Relaxed point defects in KNdTe2 (R-3m)

Each is one defect in a periodic cell, named by the atoms that it adds and removes. Nearby atoms may have rearranged, and its site needn't be the most stable one. Unless it was free, the lattice is the bulk crystal's, which may come from another functional.

Sb in place of one Te atom (K12Nd12SbTe23, charge +3), relaxed in r2SCAN+rVV10:
48
Lattice="-9.1826 2.6508 -8.1153 -2.2957 -9.2778 -8.1153 -11.4783 1.3254 8.1153" pbc="T T T"
Te -13.54 -5.525 -13.56
Nd -11.232 -3.647 -12.276
Sb -11.906 -6.876 -11.6
Te -13.659 -2.734 -10.418
Te -6.809 -6.595 -10.33
Te -9.113 -2.6 -10.33
K -22.901 -5.27 -8.103
K -18.39 -5.288 -8.101
K -13.819 -5.293 -8.093
K -9.09 -5.247 -8.07
K -11.495 -1.282 -8.101
Te -14.063 -0.163 -6.027
Te -9.113 -7.925 -5.864
Te -11.421 -3.929 -5.864
Te -16.107 -4.035 -5.839
Te -20.564 -3.923 -5.826
Te -6.842 -3.949 -5.77
Te -9.262 0.315 -5.447
Nd -6.477 1.369 -4.163
Nd -11.46 -6.617 -4.116
Nd -13.838 -2.795 -4.104
Nd -16.226 1.344 -4.102
Nd -15.974 -6.638 -4.021
Nd -6.919 -6.591 -3.991
Nd -9.167 -2.695 -3.993
Nd -18.283 -2.605 -4.033
Nd -4.568 -2.635 -3.952
Nd -12.202 0.911 -3.99
Te -13.727 -5.327 -2.27
Te -9.208 -5.314 -2.288
Te -15.993 -1.283 -2.31
Te -6.903 -1.185 -2.299
Te -18.368 2.703 -2.271
Te -11.512 -1.465 -2.24
Te -2.259 -1.304 -2.229
Te -13.913 2.692 -2.239
K -7.003 -4.043 -0.109
K -11.477 -4.004 0.015
K -16.001 -3.907 -0.001
K -18.27 0.023 -0.002
K -13.721 0.032 -0.031
K -9.198 -0.047 0.024
K -4.563 -0.033 0.017
Te -9.254 -2.654 2.28
Te -13.77 -2.507 2.253
Te -15.944 1.256 2.252
Te -11.451 1.34 2.261
Nd -11.442 -1.236 4.095

Sb in place of one Te atom (K12Nd12SbTe23, atomic moments summing to 0.5 μB), relaxed in r2SCAN+rVV10:
48
Lattice="-9.1826 2.6508 -8.1153 -2.2957 -9.2778 -8.1153 -11.4783 1.3254 8.1153" pbc="T T T"
Nd -11.449 -4 -12.216
Sb -11.499 -6.64 -10.394
Te -6.883 -6.62 -10.406
Te -13.743 -2.7 -10.399
Te -9.184 -2.658 -10.412
K -18.354 -5.309 -8.123
K -13.792 -5.33 -8.075
K -9.169 -5.299 -8.109
K -11.471 -1.337 -8.115
K -6.891 -1.331 -8.12
Te -20.631 -3.962 -5.868
Te -13.802 -0.015 -5.857
Te -9.184 -7.951 -5.823
Te -4.601 -7.941 -5.848
Te -16.073 -3.98 -5.822
Te -11.478 -3.978 -5.824
Te -6.88 -3.969 -5.814
Te -9.177 0 -5.833
Nd -11.478 -6.626 -4.053
Nd -6.887 -6.631 -4.064
Nd -18.36 -2.646 -4.056
Nd -13.773 -2.644 -4.063
Nd -9.189 -2.647 -4.061
Nd -16.067 1.321 -4.064
Nd -11.498 1.322 -4.09
Nd -6.885 1.363 -4.087
Nd -16.066 -6.621 -4.04
Nd -4.592 -2.656 -4.038
Te -13.77 -5.295 -2.283
Te -9.181 -5.301 -2.292
Te -16.065 -1.323 -2.287
Te -11.477 -1.32 -2.293
Te -6.908 -1.286 -2.281
Te -2.298 -1.331 -2.278
Te -18.363 2.65 -2.284
Te -13.776 2.655 -2.293
K -13.774 -7.951 -0.002
K -16.074 -3.967 -0.004
K -11.474 -3.96 -0.01
K -6.893 -3.985 -0.013
K -13.766 0.007 -0.011
K -9.21 -0.001 0.041
K -4.601 0.006 -0.003
Te -9.186 -2.654 2.289
Te -13.784 -2.647 2.293
Te -16.072 1.313 2.302
Te -11.49 1.318 2.312
Nd -11.47 -1.33 4.071

Sb in place of one Te atom (K12Nd12SbTe23, charge +2, atomic moments summing to 0.5 μB), relaxed in r2SCAN+rVV10:
48
Lattice="-9.1826 2.6508 -8.1153 -2.2957 -9.2778 -8.1153 -11.4783 1.3254 8.1153" pbc="T T T"
Nd -11.465 -3.86 -12.282
Te -13.746 -2.734 -10.406
Te -9.22 -2.687 -10.377
Te -6.721 -6.595 -10.322
K -2.31 -9.215 -8.083
K -18.419 -5.272 -8.075
K -13.82 -5.325 -8.099
K -9.114 -5.313 -8.104
K -11.526 -1.302 -8.121
Te -13.99 -0.089 -5.955
Te -9.198 -7.955 -5.855
Te -11.436 -3.929 -5.854
Te -4.623 -7.958 -5.779
Te -20.639 -4.002 -5.756
Te -16.088 -4.009 -5.823
Te -6.904 -3.896 -5.806
Te -9.178 0.389 -5.338
Nd -15.928 -6.647 -4.059
Nd -11.471 -6.61 -4.091
Nd -6.933 -6.584 -4.085
Nd -13.808 -2.687 -4.079
Nd -16.214 1.333 -4.065
Nd -12.035 1.294 -4.113
Nd -6.35 1.285 -4.084
Nd -9.186 -2.668 -3.981
Nd -4.556 -2.68 -4.006
Nd -18.336 -2.631 -4.03
Sb -9.202 2.095 -3.029
Te -13.736 -5.291 -2.282
Te -9.215 -5.29 -2.286
Te -16.058 -1.3 -2.289
Te -11.521 -1.293 -2.33
Te -6.832 -1.305 -2.275
Te -2.269 -1.32 -2.258
Te -18.402 2.688 -2.259
Te -13.932 2.731 -2.239
K -6.963 -4.053 -0.06
K -13.708 -0.019 -0.065
K -11.484 -3.974 -0.008
K -16.028 -3.921 0.04
K -9.168 -0.095 0.002
K -18.343 0.027 -0.009
K -4.576 0.001 0.014
Te -15.883 1.203 2.198
Te -9.234 -2.68 2.287
Te -13.755 -2.628 2.273
Te -11.429 1.289 2.257
Nd -11.47 -1.319 4.099
